Relaxed crystal structures

La4ON3 (Cmmm), relaxed in r2SCAN:
{"group": "Cmmm", "cell": {"a": 7.446, "b": 10.503, "c": 3.722}, "sites": [["La", "4g", 0.2543, 0, 0], ["La", "4j", 0, 0.251, 0.5], ["N", "2c", 0.5, 0, 0.5], ["N", "4e", 0.25, 0.25, 0], ["O", "2d", 0, 0, 0.5]]}

Zr4BN3 (R-3m), relaxed in r2SCAN:
{"group": "R-3m", "cell": {"a": 3.297, "c": 32.4}, "sites": [["Zr", "6c", 0, 0, 0.1263], ["Zr", "6c", 0, 0, 0.3765], ["B", "3a", 0, 0, 0], ["N", "3b", 0, 0, 0.5], ["N", "6c", 0, 0, 0.2466]]}

La4N3F (R-3m), relaxed in r2SCAN:
{"group": "R-3m", "cell": {"a": 3.727, "c": 36.775}, "sites": [["La", "6c", 0, 0, 0.1262], ["La", "6c", 0, 0, 0.3795], ["F", "3a", 0, 0, 0], ["N", "3b", 0, 0, 0.5], ["N", "6c", 0, 0, 0.2539]]}
